Relaxed structures: Fd-3m LaNi2(100) on Pca21 HfO2(100)

1 cell of LaNi2(100) on 1 of HfO2(100), with [01-1] along [010]; the film is strained by −2.1% and −2.5% in the plane and +3.3% along its normal. The learned potential PET-MAD placed the film on the substrate, for up to three pairs of terminations. DFT then relaxed up to 6 Å on each side of the interface, with the rest of the substrate held and the rest of the film rigid, and the same atoms of each slab alone.

The strained slab of Fd-3m LaNi2(100) alone (7 La and 14 Ni atoms), relaxed in r2SCAN+rVV10:
21
Lattice="5.0147 0 0 0 5.0371 0 0 0 26.88" pbc="T T F"
La 1.079 2.692 6.517
Ni 0.835 0.173 7.103
La 3.434 0.175 8.959
Ni 0.931 1.502 9.04
Ni 0.932 3.878 9.038
Ni 2.255 2.689 10.713
Ni 4.63 2.69 10.715
La 0.93 0.168 11.518
Ni 3.439 1.407 12.501
Ni 3.439 3.973 12.503
La 0.931 2.686 13.441
Ni 2.21 0.17 14.354
Ni 4.674 0.172 14.354
La 3.438 2.696 15.357
Ni 0.932 1.362 16.139
Ni 0.932 4.012 16.128
La 3.45 0.201 17.84
Ni 2.128 2.698 17.793
Ni 4.754 2.705 17.799
Ni 3.434 2.889 19.747
La 0.95 2.537 20.233

The interface (14 Hf, 7 La, 14 Ni and 28 O atoms), relaxed in r2SCAN+rVV10:
63
Lattice="5.0147 0 0 0 5.0371 0 0 0 44.8" pbc="T T F"
O 0.015 3.817 6.715
O 2.463 1.127 6.901
Hf 1.203 2.534 7.65
Hf 3.792 4.989 7.831
O 2.72 3.434 8.518
O 0.083 1.286 8.766
O 0.11 3.794 9.305
O 2.738 0.844 9.644
Hf 3.818 2.518 10.24
Hf 1.179 5.009 10.565
O 2.18 3.27 11.136
O 4.831 1.26 11.557
O 4.823 3.772 11.864
O 2.146 0.694 12.352
Hf 1.165 2.522 12.87
Hf 3.849 0.003 13.211
O 2.869 3.213 13.729
O 0.203 1.261 14.267
O 0.203 3.779 14.426
O 2.869 0.694 14.963
Hf 3.849 2.522 15.481
Hf 1.165 0.003 15.822
O 2.146 3.213 16.341
O 4.812 1.261 16.878
O 4.812 3.779 17.037
O 2.146 0.694 17.574
Hf 1.165 2.522 18.093
Hf 3.849 0.003 18.434
O 2.869 3.213 18.952
O 0.2 1.253 19.457
O 0.191 3.78 19.705
O 2.852 0.717 20.19
Hf 3.849 2.504 20.723
Hf 1.178 5.031 21.056
O 2.193 3.253 21.584
O 4.859 1.256 22.021
O 4.868 3.791 22.444
O 2.19 0.754 22.84
Hf 1.207 2.469 23.347
Hf 3.82 0.005 23.708
O 2.713 3.362 24.284
O 4.997 1.452 24.604
Ni 0.155 0.035 26.122
Ni 2.499 0.071 26.265
La 3.697 2.576 26.35
Ni 1.242 1.337 27.944
Ni 1.16 3.759 27.894
La 3.747 0.044 28.67
Ni 4.978 2.549 29.713
Ni 2.499 2.596 29.705
La 1.238 0.046 30.615
Ni 3.743 1.308 31.563
Ni 3.739 3.824 31.558
La 1.233 2.564 32.499
Ni 2.483 0.047 33.435
Ni 4.983 0.047 33.431
La 3.741 2.569 34.343
Ni 1.228 1.275 35.318
Ni 1.228 3.861 35.318
La 3.736 0.047 36.237
Ni 2.454 2.567 37.049
Ni 0.001 2.566 37.056
La 1.235 0.055 38.19

The strained slab of Fd-3m LaNi2(100) alone (7 La and 14 Ni atoms), relaxed in r2SCAN+rVV10:
21
Lattice="5.0147 0 0 0 5.0371 0 0 0 25.6" pbc="T T F"
La 3.795 2.493 6.788
Ni 0.008 5.015 6.869
Ni 2.454 5.014 6.869
Ni 1.226 1.307 8.455
Ni 1.227 3.683 8.457
La 3.727 5.007 9.259
Ni 2.484 2.498 10.258
Ni 4.97 2.498 10.254
La 1.22 5.026 11.18
Ni 3.728 1.248 12.12
Ni 3.724 3.764 12.116
La 1.218 2.503 13.057
Ni 2.467 5.024 13.992
Ni 4.968 5.023 13.989
La 3.725 2.508 14.901
Ni 1.212 1.214 15.876
Ni 1.213 3.8 15.876
La 3.721 5.023 16.795
Ni 2.438 2.507 17.606
Ni 5 2.505 17.613
La 1.219 5.031 18.748

The interface (14 Hf, 7 La, 14 Ni and 28 O atoms), relaxed in r2SCAN+rVV10:
63
Lattice="5.0147 0 0 0 5.0371 0 0 0 44.8" pbc="T T F"
O 0.015 3.817 6.504
O 2.463 1.127 6.689
Hf 1.203 2.534 7.438
Hf 3.792 4.989 7.62
O 2.72 3.434 8.306
O 0.083 1.286 8.555
O 0.11 3.794 9.094
O 2.738 0.844 9.432
Hf 3.818 2.518 10.028
Hf 1.179 5.009 10.354
O 2.18 3.27 10.925
O 4.831 1.26 11.345
O 4.823 3.772 11.652
O 2.146 0.694 12.14
Hf 1.165 2.522 12.658
Hf 3.849 0.003 12.999
O 2.869 3.213 13.518
O 0.203 1.261 14.055
O 0.203 3.779 14.214
O 2.869 0.694 14.751
Hf 3.849 2.522 15.269
Hf 1.165 0.003 15.611
O 2.146 3.213 16.129
O 4.812 1.261 16.666
O 4.812 3.779 16.825
O 2.146 0.694 17.363
Hf 1.165 2.522 17.881
Hf 3.849 0.003 18.222
O 2.869 3.213 18.74
O 0.195 1.26 19.244
O 0.196 3.785 19.484
O 2.85 0.717 19.984
Hf 3.839 2.517 20.508
Hf 1.181 5.035 20.843
O 2.187 3.264 21.4
O 4.841 1.245 21.799
O 4.837 3.781 22.163
O 2.162 0.778 22.671
Hf 1.137 2.485 23.175
Hf 3.828 5.019 23.419
O 2.624 3.475 24.119
O 4.857 1.434 24.379
La 3.658 2.621 26.119
Ni 4.878 4.438 27.586
Ni 2.419 4.525 27.662
La 1.152 1.809 28.34
Ni 3.716 0.693 29.362
Ni 3.691 3.133 29.378
La 1.206 4.338 30.287
Ni 2.445 1.867 31.218
Ni 4.962 1.865 31.222
La 3.714 4.404 32.143
Ni 1.209 0.629 33.083
Ni 1.206 3.145 33.079
La 3.718 1.884 34.025
Ni 2.434 4.402 34.942
Ni 4.989 4.403 34.94
La 1.212 1.887 35.93
Ni 3.717 0.558 36.721
Ni 3.719 3.208 36.721
Ni 2.473 1.88 38.325
Ni 4.96 1.881 38.323
La 1.22 4.405 38.331

The strained slab of Fd-3m LaNi2(100) alone (7 La and 14 Ni atoms), relaxed in r2SCAN+rVV10:
21
Lattice="5.0147 0 0 0 5.0371 0 0 0 25.6" pbc="T T F"
La 3.644 2.868 6.769
Ni 2.416 4.594 8.069
Ni 4.889 4.591 8.069
La 1.139 1.947 8.876
Ni 3.654 0.817 9.823
Ni 3.653 3.251 9.848
La 1.149 4.46 10.8
Ni 2.399 1.997 11.707
Ni 4.915 1.997 11.707
La 3.659 4.548 12.632
Ni 1.154 0.773 13.572
Ni 1.151 3.289 13.567
La 3.663 2.028 14.513
Ni 2.379 4.546 15.431
Ni 4.934 4.547 15.429
La 1.157 2.031 16.419
Ni 3.662 0.702 17.21
Ni 3.664 3.352 17.21
Ni 2.417 2.024 18.814
Ni 4.905 2.025 18.812
La 1.165 4.55 18.82
